Relaxed surfaces of ScAl2Ge2 (P-3m1)

Miller indices refer to the conventional cell with roughly a = 4.1 Å, c = 6.5 Å. A slab's termination, or an adsorbate's site, needn't be the most stable one. Unless it was free, the lattice is the bulk crystal's, which may come from another functional.

A (01-12) slab (8 Al, 8 Ge and 4 Sc atoms), relaxed in r2SCAN:
20
Lattice="4.1626 0 0 0 9.6311 0 0 0 22.8239" pbc="T T F"
Ge 2.081 2.188 7.427
Al 0 3.668 7.533
Al 0 6.324 7.742
Sc 0 0.434 7.937
Ge 2.081 7.846 7.929
Ge 0 4.712 9.938
Al 2.081 6.151 9.942
Sc 2.081 2.812 10.148
Al 2.081 9.039 10.216
Ge 0 0.789 10.639
Ge 2.081 7.307 12.185
Al 0 8.688 12.608
Sc 0 5.284 12.676
Al 0 1.945 12.882
Ge 2.081 3.384 12.886
Ge 0 0.25 14.895
Sc 2.081 7.662 14.887
Al 2.081 1.772 15.082
Al 2.081 4.428 15.291
Ge 0 5.908 15.397

A (01-12) slab with H added as an adsorbate (16 Al, 16 Ge, 1 H and 8 Sc atoms), relaxed in r2SCAN with the first 20 atoms held:
41
Lattice="8.3252 0 0 0 9.6311 0 0 0 22.8239" pbc="T T F"
Ge 2.081 2.188 6.177
Ge 6.244 2.188 6.177
Al 0 3.668 6.283
Al 4.163 3.668 6.283
Al 0 6.324 6.492
Al 4.163 6.324 6.492
Sc 0 0.434 6.687
Sc 4.163 0.434 6.687
Ge 2.081 7.846 6.679
Ge 6.244 7.846 6.679
Ge 0 4.712 8.688
Ge 4.163 4.712 8.688
Al 2.081 6.151 8.692
Al 6.244 6.151 8.692
Sc 2.081 2.812 8.898
Sc 6.244 2.812 8.898
Al 2.081 9.039 8.966
Al 6.244 9.039 8.966
Ge 0 0.789 9.389
Ge 4.163 0.789 9.389
Ge 2.081 7.303 10.944
Ge 6.244 7.315 10.942
Al 0.007 8.693 11.343
Al 4.155 8.693 11.343
Sc 4.186 5.291 11.427
Sc 8.302 5.291 11.427
Al 4.207 1.943 11.613
Al 8.281 1.943 11.613
Ge 6.244 3.397 11.645
Ge 2.081 3.313 11.674
Ge 4.203 0.236 13.645
Ge 8.285 0.236 13.645
Al 2.081 1.62 13.637
Sc 2.081 7.699 13.635
Sc 6.244 7.65 13.631
Al 6.244 1.814 13.846
Al 2.081 4.548 13.903
Al 6.244 4.447 14.052
Ge 0 5.924 14.177
Ge 4.163 5.924 14.177
H 2.081 2.968 14.779

A (01-12) slab with H added as an adsorbate (16 Al, 16 Ge, 1 H and 8 Sc atoms), relaxed in r2SCAN with the first 20 atoms held:
41
Lattice="8.3252 0 0 0 9.6311 0 0 0 22.8239" pbc="T T F"
Ge 2.081 2.188 6.177
Ge 6.244 2.188 6.177
Al 0 3.668 6.283
Al 4.163 3.668 6.283
Al 0 6.324 6.492
Al 4.163 6.324 6.492
Sc 0 0.434 6.687
Sc 4.163 0.434 6.687
Ge 2.081 7.846 6.679
Ge 6.244 7.846 6.679
Ge 0 4.712 8.688
Ge 4.163 4.712 8.688
Al 2.081 6.151 8.692
Al 6.244 6.151 8.692
Sc 2.081 2.812 8.898
Sc 6.244 2.812 8.898
Al 2.081 9.039 8.966
Al 6.244 9.039 8.966
Ge 0 0.789 9.389
Ge 4.163 0.789 9.389
Ge 2.068 7.292 10.938
Ge 6.257 7.292 10.938
Al 0 8.701 11.338
Al 4.163 8.68 11.315
Sc 0 5.264 11.436
Sc 4.163 5.275 11.425
Al 0 1.935 11.642
Al 4.163 1.954 11.617
Ge 2.074 3.368 11.647
Ge 6.251 3.368 11.647
Ge 4.163 0.235 13.618
Sc 2.194 7.725 13.579
Sc 6.131 7.725 13.579
Ge 0 0.201 13.654
Al 2.073 1.734 13.824
Al 6.252 1.734 13.824
Al 2.154 4.365 14.04
Al 6.172 4.365 14.04
Ge 0 5.787 14.187
Ge 4.163 5.905 14.178
H 0 6.168 15.69

A (01-12) slab with N added as an adsorbate (16 Al, 16 Ge, 1 N and 8 Sc atoms), relaxed in r2SCAN with the first 20 atoms held:
41
Lattice="8.3252 0 0 0 9.6311 0 0 0 22.8239" pbc="T T F"
Ge 2.081 2.188 6.177
Ge 6.244 2.188 6.177
Al 0 3.668 6.283
Al 4.163 3.668 6.283
Al 0 6.324 6.492
Al 4.163 6.324 6.492
Sc 0 0.434 6.687
Sc 4.163 0.434 6.687
Ge 2.081 7.846 6.679
Ge 6.244 7.846 6.679
Ge 0 4.712 8.688
Ge 4.163 4.712 8.688
Al 2.081 6.151 8.692
Al 6.244 6.151 8.692
Sc 2.081 2.812 8.898
Sc 6.244 2.812 8.898
Al 2.081 9.039 8.966
Al 6.244 9.039 8.966
Ge 0 0.789 9.389
Ge 4.163 0.789 9.389
Ge 2.083 7.316 10.901
Ge 6.242 7.316 10.901
Al 0 8.683 11.325
Sc 0 5.304 11.388
Sc 4.163 5.42 11.399
Al 4.163 8.679 11.39
Al 0 2.167 11.52
Al 4.163 1.979 11.587
Ge 2.131 3.499 11.607
Ge 6.195 3.499 11.607
N 0 8.755 13.193
Ge 4.163 0.26 13.612
Sc 1.733 7.663 13.613
Sc 6.592 7.663 13.613
Ge 0 0.967 13.779
Al 2.271 1.938 13.87
Al 6.054 1.938 13.87
Al 2.24 4.533 14.019
Al 6.086 4.533 14.019
Ge 4.163 6.161 14.105
Ge 0 5.663 14.208

A (01-12) slab with N added as an adsorbate (16 Al, 16 Ge, 1 N and 8 Sc atoms), relaxed in r2SCAN with the first 20 atoms held:
41
Lattice="8.3252 0 0 0 9.6311 0 0 0 22.8239" pbc="T T F"
Ge 2.081 2.188 6.177
Ge 6.244 2.188 6.177
Al 0 3.668 6.283
Al 4.163 3.668 6.283
Al 0 6.324 6.492
Al 4.163 6.324 6.492
Sc 0 0.434 6.687
Sc 4.163 0.434 6.687
Ge 2.081 7.846 6.679
Ge 6.244 7.846 6.679
Ge 0 4.712 8.688
Ge 4.163 4.712 8.688
Al 2.081 6.151 8.692
Al 6.244 6.151 8.692
Sc 2.081 2.812 8.898
Sc 6.244 2.812 8.898
Al 2.081 9.039 8.966
Al 6.244 9.039 8.966
Ge 0 0.789 9.389
Ge 4.163 0.789 9.389
Ge 2.102 7.31 10.903
Ge 6.223 7.31 10.903
Al 0 8.69 11.319
Sc 4.163 5.301 11.443
Al 4.163 8.671 11.352
Al 4.163 1.917 11.642
Al 0 1.984 11.619
Ge 2.095 3.396 11.646
Ge 6.23 3.396 11.646
Sc 0 5.354 11.703
N 0 6.724 13.242
Ge 4.163 0.164 13.603
Ge 0 0.287 13.603
Sc 1.81 7.519 13.637
Sc 6.515 7.519 13.637
Al 2.139 1.666 13.797
Al 6.186 1.666 13.797
Al 2.245 4.253 14.117
Al 6.08 4.253 14.117
Ge 4.163 5.906 14.181
Ge 0 5.382 14.751

A (01-12) slab (16 Al, 16 Ge and 8 Sc atoms), relaxed in r2SCAN with the first 20 atoms held:
40
Lattice="8.3252 0 0 0 9.6311 0 0 0 22.8239" pbc="T T F"
Ge 2.081 2.188 6.177
Ge 6.244 2.188 6.177
Al 0 3.668 6.283
Al 4.163 3.668 6.283
Al 0 6.324 6.492
Al 4.163 6.324 6.492
Sc 0 0.434 6.687
Sc 4.163 0.434 6.687
Ge 2.081 7.846 6.679
Ge 6.244 7.846 6.679
Ge 0 4.712 8.688
Ge 4.163 4.712 8.688
Al 2.081 6.151 8.692
Al 6.244 6.151 8.692
Sc 2.081 2.812 8.898
Sc 6.244 2.812 8.898
Al 2.081 9.039 8.966
Al 6.244 9.039 8.966
Ge 0 0.789 9.389
Ge 4.163 0.789 9.389
Ge 2.08 7.305 10.936
Ge 6.245 7.305 10.936
Sc 0 5.286 11.425
Sc 4.163 5.287 11.426
Al 0 8.685 11.353
Al 4.163 8.684 11.355
Al 0 1.945 11.631
Al 4.163 1.943 11.63
Ge 2.081 3.382 11.634
Ge 6.244 3.382 11.634
Ge 0 0.246 13.641
Ge 4.163 0.246 13.641
Sc 2.082 7.661 13.639
Sc 6.243 7.661 13.639
Al 2.082 1.766 13.827
Al 6.243 1.766 13.827
Al 2.081 4.425 14.035
Al 6.244 4.425 14.035
Ge 0 5.901 14.147
Ge 4.163 5.903 14.148
